Relaxed structures: Sr on CdS(10-10)

The contact is strained to fit the semiconductor's face, in one or more orientations, and the learned potential PET-MAD chose the terminations. DFT then relaxed each cell, with the semiconductor's middle held.

A periodic cell with two interfaces (Cd61S64Sr32), relaxed in r2SCAN:
157
Lattice="8.3407 0 0 0 13.555 0 3.1627 6.7896 39.0416" pbc="T T T"
S 4.17 0.837 0.602
S 8.341 0.837 0.602
Cd 4.17 3.392 0.602
Cd 8.341 3.392 0.602
S 4.17 7.615 0.602
S 8.341 7.615 0.602
Cd 4.17 10.169 0.602
Cd 8.341 10.169 0.602
S 4.17 4.226 3.01
S 8.341 4.226 3.01
Cd 4.17 6.781 3.01
Cd 8.341 6.781 3.01
S 4.17 11.004 3.01
S 8.341 11.004 3.01
Cd 4.17 13.558 3.01
Cd 8.341 13.558 3.01
S 2.085 0.837 4.214
S 6.255 0.837 4.214
Cd 2.085 3.392 4.214
Cd 6.255 3.392 4.214
S 2.085 7.615 4.214
S 6.255 7.615 4.214
Cd 2.085 10.169 4.214
Cd 6.255 10.169 4.214
S 2.071 4.226 6.605
S 6.19 4.245 6.617
Cd 2.053 6.798 6.578
S 2.021 10.969 6.6
S 6.238 11.002 6.607
Cd 2.072 13.512 6.587
Cd 6.224 13.565 6.625
Cd 6.326 6.832 6.664
Cd 4.156 10.054 7.647
Cd 8.321 3.508 7.872
S 4.157 7.49 7.854
S 4.147 14.312 7.912
S 8.321 14.406 7.878
Cd 4.072 3.469 8.031
S 8.398 7.644 7.971
Cd 8.251 10.225 8.041
Cd 2.014 1.861 9.604
Cd 6.226 4.229 9.743
Cd 8.611 12.326 9.79
Sr 2.235 7.931 9.972
Cd 3.063 12.868 10.085
S 3.801 10.479 10.163
Cd 9.081 4.38 10.55
Cd 3.694 3.694 11.239
Sr 5.863 10.389 12.34
Sr 6.301 6.11 12.459
S 8.137 8.386 12.542
Cd 2.164 5.872 12.591
S 3.874 8.002 12.65
Sr 5.887 14.711 12.562
S 7.829 3.269 12.671
Sr 1.841 10.509 12.657
S 7.929 12.588 12.674
Sr 1.597 14.705 12.73
S 3.834 12.71 12.911
Sr 3.864 3.57 15.199
S 1.771 5.809 15.209
S 5.963 5.811 15.353
Sr 8 3.536 15.453
Sr 3.908 8.153 15.543
Sr 8.013 8.221 15.489
S 5.896 14.91 15.587
S 5.935 10.418 15.725
Sr 7.99 12.598 15.657
S 1.77 14.916 15.657
S 1.772 10.37 15.822
Sr 3.848 12.619 15.762
Sr 1.767 5.614 18.045
Sr 5.839 5.501 18.228
Sr 1.808 15.068 18.606
Sr 5.914 15.073 18.57
Sr 5.978 10.854 18.884
Cd 4.071 8.032 19.042
Sr 1.753 10.578 19.034
Cd 7.637 7.922 19.283
Cd 1.723 7.403 20.682
S 5.887 6.342 21.129
Sr 7.985 4.056 21.179
S 5.942 15.554 21.535
Sr 3.871 4.215 21.578
S 1.814 15.546 21.552
Sr 8.092 13.374 21.791
Sr 3.911 13.367 21.901
S 6.082 11.224 21.974
S 1.833 11.249 22.072
Sr 4.113 9.083 22.228
Sr 8.159 9.216 22.826
Cd 9.713 6.06 23.124
Cd 6.596 5.947 23.738
S 8.084 13.804 24.644
Sr 10.101 15.847 24.67
S 3.923 13.924 24.765
Cd 3.924 5.211 24.948
Cd 2.491 7.864 24.991
S 3.988 9.899 25.005
Sr 6.079 15.903 25.039
Sr 10.182 11.802 25.22
Sr 6.019 11.892 25.182
S 8.06 9.748 25.795
Sr 8.899 5.743 26.191
Sr 5.759 8.087 26.169
S 8.229 16.682 27.013
Cd 3.638 17.229 27.372
Cd 3.296 6.555 27.745
Cd 7.865 13.153 28.167
Cd 5.166 12.119 28.495
Cd 2.324 12.533 28.503
S 9.235 7.032 28.77
Cd 4.48 14.972 28.816
S 5.535 7.351 28.892
Cd 9.862 15.593 28.897
Sr 7.805 9.623 28.991
Sr 7.092 18.297 29.224
S 5.39 10.925 31.048
S 9.459 11.042 31.038
Cd 9.361 13.704 31.025
Cd 5.231 13.562 31.149
S 9.302 17.603 31.13
Cd 9.489 6.61 31.299
S 5.183 17.795 31.289
Cd 5.204 6.823 31.411
Cd 3.224 10.318 32.321
S 3.11 7.705 32.441
S 7.406 7.67 32.402
S 3.122 14.339 32.44
S 7.302 14.33 32.428
Cd 3.088 16.877 32.436
Cd 7.434 10.297 32.454
Cd 7.241 16.855 32.507
Cd 3.163 6.793 34.828
Cd 7.333 6.793 34.828
S 3.163 11.016 34.828
S 7.333 11.016 34.828
Cd 3.163 13.57 34.828
Cd 7.333 13.57 34.828
S 3.163 17.793 34.828
S 7.333 17.793 34.828
S 5.248 7.627 36.032
S 9.418 7.627 36.032
Cd 5.248 10.181 36.032
Cd 9.418 10.181 36.032
S 5.248 14.404 36.032
S 9.418 14.404 36.032
Cd 5.248 16.959 36.032
Cd 9.418 16.959 36.032
Cd 5.248 6.793 38.44
Cd 9.418 6.793 38.44
S 5.248 11.016 38.44
S 9.418 11.016 38.44
Cd 5.248 13.57 38.44
Cd 9.418 13.57 38.44
S 5.248 17.793 38.44
S 9.418 17.793 38.44

A periodic cell with two interfaces (Cd55S61Sr28), relaxed in r2SCAN:
144
Lattice="8.3407 0 0 0 13.555 0 1.1996 -0.393 36.0114" pbc="T T T"
S 4.17 0.837 0.602
S 8.341 0.837 0.602
Cd 4.17 3.392 0.602
Cd 8.341 3.392 0.602
S 4.17 7.615 0.602
S 8.341 7.615 0.602
Cd 4.17 10.169 0.602
Cd 8.341 10.169 0.602
Cd 4.17 0.003 3.01
Cd 8.341 0.003 3.01
S 4.17 4.226 3.01
S 8.341 4.226 3.01
Cd 4.17 6.781 3.01
Cd 8.341 6.781 3.01
S 4.17 11.004 3.01
S 8.341 11.004 3.01
S 2.085 0.837 4.214
S 6.255 0.837 4.214
Cd 2.085 3.392 4.214
Cd 6.255 3.392 4.214
S 2.085 7.615 4.214
S 6.255 7.615 4.214
Cd 2.085 10.169 4.214
Cd 6.255 10.169 4.214
Cd 6.194 0.079 6.641
S 2.053 4.244 6.581
S 6.259 4.25 6.553
Cd 1.883 6.806 6.62
S 2.3 11.03 6.622
S 6.215 11.079 6.596
Cd 2.181 0.034 6.654
Cd 6.166 6.803 6.652
Cd 8.334 3.405 7.717
Cd 8.393 10.509 7.734
S 4.001 7.471 7.785
S 8.221 7.84 7.78
Cd 4.142 3.641 7.949
Cd 4.318 9.99 7.925
S 8.375 0.72 7.986
S 4.165 0.961 7.954
Sr 6.229 1.579 9.961
Cd 0.66 8.902 10.039
Cd 0.496 12.163 10.023
S 8.1 3.816 10.177
Cd 4.878 4.834 10.289
Cd 3.359 7.272 10.412
S 4.943 9.557 10.43
Sr 2.234 2.329 10.707
Cd 6.518 7.157 10.861
S 2.504 13.098 11.603
S 7 13.088 11.804
Cd 1.015 7.245 12.21
S 4.818 2.901 12.288
Sr 2.833 10.304 12.292
Sr 6.885 10.286 12.4
Sr 7.324 4.457 12.859
Sr 4.726 0.188 13.574
S 1.331 2.975 13.564
Sr 3.358 5.093 13.684
Sr 0.663 0.09 13.814
S 0.667 10.65 14.432
S 4.816 10.851 14.373
Cd 1.122 7.711 15.044
S 5.858 4.854 15.403
S 6.801 0.654 16.027
S 2.725 0.511 16.095
Sr 8.86 2.818 16.307
Sr 2.752 11.089 16.372
Sr 6.885 11.186 16.374
Sr 4.674 2.591 16.646
Cd 7.532 6.176 16.867
Cd 2.089 5.91 17.046
S 0.649 11.564 18.473
Sr 4.686 7.6 18.722
Sr 8.953 8.473 18.706
Sr 2.638 0.203 19.106
Sr 7.007 0.251 19.104
S 0.683 2.358 19.212
S 4.764 2.257 19.606
Sr 2.704 4.396 20.024
Sr 6.931 4.241 20.218
S 2.772 8.983 20.46
S 4.932 6.029 21.21
Sr 4.98 10.735 21.168
Sr 0.85 10.984 21.386
S 3.031 12.744 21.9
Cd 8.764 1.826 22.02
Cd 7.012 13.192 22.572
Cd 0.839 4.71 22.723
Sr 4.24 1.598 22.804
Sr 6.993 7.483 22.823
Sr 2.938 7.41 22.985
Cd 7.1 3.13 23.832
S 4.962 9.398 23.816
S 0.935 9.607 24.026
Sr 3.154 11.621 24.666
Cd 6.525 0.647 25.189
Cd 8.359 5.633 25.249
Sr 6.964 10.843 25.223
S 3.534 0.825 25.702
S 3.015 6.055 25.793
Sr 1.081 2.33 26.305
Sr 5.102 3.961 26.261
Sr 1.538 8.405 26.604
Cd 7.415 13.19 27.691
Cd 7.379 6.427 27.818
S 3.3 10.615 27.813
S 7.564 10.383 28.01
Cd 3.363 -0.3 28.081
S 7.388 3.652 28.205
S 3.195 3.505 28.41
Cd 3.24 6.058 28.424
S 1.155 0.275 29.253
S 5.352 7.17 29.339
Cd 5.389 9.772 29.3
S 5.455 0.22 29.368
S 1.209 7.305 29.359
Cd 1.304 10 29.43
Cd 5.398 2.726 29.558
Cd 1.009 2.789 29.608
S 1.2 3.833 31.798
S 5.37 3.833 31.798
Cd 1.2 6.388 31.798
Cd 5.37 6.388 31.798
S 1.2 10.611 31.798
S 5.37 10.611 31.798
Cd 1.2 13.165 31.798
Cd 5.37 13.165 31.798
S 3.285 0.444 33.002
S 7.455 0.444 33.002
Cd 3.285 2.999 33.002
Cd 7.455 2.999 33.002
S 3.285 7.222 33.002
S 7.455 7.222 33.002
Cd 3.285 9.776 33.002
Cd 7.455 9.776 33.002
S 3.285 3.833 35.41
S 7.455 3.833 35.41
Cd 3.285 6.388 35.41
Cd 7.455 6.388 35.41
S 3.285 10.611 35.41
S 7.455 10.611 35.41
Cd 3.285 13.165 35.41
Cd 7.455 13.165 35.41
